Relaxed surfaces of GaCo3Fe2 (P-3m1)

Miller indices refer to the conventional cell with roughly a = 4.0 Å, c = 4.9 Å. A slab's termination, or an adsorbate's site, needn't be the most stable one. Unless it was free, the lattice is the bulk crystal's, which may come from another functional.

A (10-12) slab (12 Co, 8 Fe and 4 Ga atoms, net moment 39.3 μB), relaxed in RPBE:
24
Lattice="4.0713 0 0 0 8.6611 0 0 0 20.3771" pbc="T T F"
Ga 0 2.93 6.938
Fe 0 5.809 7.124
Fe 0 0.052 7.186
Co 2.036 1.498 7.202
Co 2.036 7.229 7.212
Co 2.036 4.394 7.25
Co 0 4.363 9.136
Co 0 7.237 9.109
Ga 2.036 0.059 9.205
Co 0 1.536 9.183
Fe 2.036 2.921 9.163
Fe 2.036 5.821 9.168
Fe 0 0.068 11.209
Co 2.036 1.525 11.241
Fe 0 2.967 11.214
Co 2.036 4.353 11.194
Ga 0 5.829 11.172
Co 2.036 7.313 11.268
Co 0 1.495 13.127
Co 0 4.391 13.175
Fe 2.036 5.837 13.191
Co 0 7.321 13.165
Fe 2.036 0.08 13.253
Ga 2.036 2.959 13.439

A (10-12) slab with O added as an adsorbate (24 Co, 16 Fe, 8 Ga and 1 O atoms, net moment 78.1 μB), relaxed in RPBE with the first 24 atoms held:
49
Lattice="8.1426 0 0 0 8.6611 0 0 0 20.3771" pbc="T T F"
Ga 0 2.93 5.688
Ga 4.071 2.93 5.688
Fe 0 0.052 5.936
Fe 4.071 0.052 5.936
Fe 0 5.809 5.874
Fe 4.071 5.809 5.874
Co 2.036 1.498 5.952
Co 6.107 1.498 5.952
Co 2.036 4.394 6
Co 6.107 4.394 6
Co 2.036 7.229 5.962
Co 6.107 7.229 5.962
Co 0 1.536 7.933
Co 4.071 1.536 7.933
Fe 2.036 2.921 7.913
Fe 6.107 2.921 7.913
Co 0 4.363 7.886
Co 4.071 4.363 7.886
Fe 2.036 5.821 7.918
Fe 6.107 5.821 7.918
Co 0 7.237 7.859
Co 4.071 7.237 7.859
Ga 2.036 0.059 7.955
Ga 6.107 0.059 7.955
Fe 4.078 2.968 9.946
Fe 8.136 2.968 9.946
Co 2.036 4.351 9.928
Co 6.107 4.358 9.938
Ga 0.007 5.839 9.936
Ga 4.065 5.839 9.936
Fe 0.004 0.06 9.967
Fe 4.067 0.06 9.967
Co 2.036 1.531 9.976
Co 6.107 1.518 9.985
Co 2.036 7.314 10.001
Co 6.107 7.312 10.037
Co 4.076 1.517 11.856
Co 8.137 1.517 11.856
Co 4.076 4.366 11.905
Co 8.138 4.366 11.905
Fe 6.107 5.83 11.938
Fe 6.107 0.081 12
Fe 2.036 0.18 12.026
Fe 2.036 5.732 11.971
Co 0.012 7.319 11.978
Co 4.059 7.319 11.978
Ga 2.036 2.954 12.157
Ga 6.107 2.956 12.18
O 2.036 7.264 13.052

A (10-12) slab with O added as an adsorbate (24 Co, 16 Fe, 8 Ga and 1 O atoms, net moment 77.9 μB), relaxed in RPBE with the first 24 atoms held:
49
Lattice="8.1426 0 0 0 8.6611 0 0 0 20.3771" pbc="T T F"
Ga 0 2.93 5.688
Ga 4.071 2.93 5.688
Fe 0 0.052 5.936
Fe 4.071 0.052 5.936
Fe 0 5.809 5.874
Fe 4.071 5.809 5.874
Co 2.036 1.498 5.952
Co 6.107 1.498 5.952
Co 2.036 4.394 6
Co 6.107 4.394 6
Co 2.036 7.229 5.962
Co 6.107 7.229 5.962
Co 0 1.536 7.933
Co 4.071 1.536 7.933
Fe 2.036 2.921 7.913
Fe 6.107 2.921 7.913
Co 0 4.363 7.886
Co 4.071 4.363 7.886
Fe 2.036 5.821 7.918
Fe 6.107 5.821 7.918
Co 0 7.237 7.859
Co 4.071 7.237 7.859
Ga 2.036 0.059 7.955
Ga 6.107 0.059 7.955
Fe 0 2.966 9.941
Co 2.038 4.363 9.945
Co 6.107 4.351 9.934
Ga 0.003 5.839 9.937
Ga 4.065 5.829 9.919
Fe 0.002 0.06 9.966
Fe 4.066 0.064 9.95
Co 2.04 1.519 9.99
Co 6.105 1.522 9.982
Fe 4.069 2.97 9.959
Co 2.036 7.312 10.015
Co 6.108 7.308 10.018
Co 8.136 1.532 11.849
Co 4.055 1.49 11.86
Co 8.132 4.339 11.894
Co 4.054 4.398 11.913
Fe 6.105 5.817 11.932
Co 4.148 7.317 11.91
Fe 6.104 0.093 11.996
Fe 2.01 5.801 12.016
Co 8.074 7.313 11.965
Fe 2.027 0.097 12.055
Ga 2.044 2.953 12.162
Ga 6.077 2.954 12.177
O 1.487 7.265 13.103

A (10-12) slab (24 Co, 16 Fe and 8 Ga atoms, net moment 78.3 μB), relaxed in RPBE with the first 24 atoms held:
48
Lattice="8.1426 0 0 0 8.6611 0 0 0 20.3771" pbc="T T F"
Ga 0 2.93 5.688
Ga 4.071 2.93 5.688
Fe 0 0.052 5.936
Fe 4.071 0.052 5.936
Fe 0 5.809 5.874
Fe 4.071 5.809 5.874
Co 2.036 1.498 5.952
Co 6.107 1.498 5.952
Co 2.036 4.394 6
Co 6.107 4.394 6
Co 2.036 7.229 5.962
Co 6.107 7.229 5.962
Co 0 1.536 7.933
Co 4.071 1.536 7.933
Fe 2.036 2.921 7.913
Fe 6.107 2.921 7.913
Co 0 4.363 7.886
Co 4.071 4.363 7.886
Fe 2.036 5.821 7.918
Fe 6.107 5.821 7.918
Co 0 7.237 7.859
Co 4.071 7.237 7.859
Ga 2.036 0.059 7.955
Ga 6.107 0.059 7.955
Co 2.034 4.353 9.942
Co 6.106 4.351 9.942
Ga 4.07 5.829 9.922
Ga 8.141 5.83 9.922
Fe -0.001 0.064 9.958
Fe 4.07 0.066 9.958
Co 2.034 1.523 9.991
Co 6.107 1.523 9.991
Fe 4.07 2.967 9.961
Fe 8.141 2.968 9.962
Co 2.034 7.31 10.016
Co 6.105 7.311 10.017
Co 4.07 1.494 11.873
Co 8.142 1.494 11.873
Co -0.001 4.39 11.922
Co 4.069 4.388 11.921
Fe 2.034 5.836 11.941
Fe 6.105 5.836 11.943
Co 0 7.318 11.914
Co 4.069 7.32 11.916
Fe 2.034 0.077 12.004
Fe 6.107 0.077 12.006
Ga 2.034 2.957 12.183
Ga 6.104 2.957 12.18
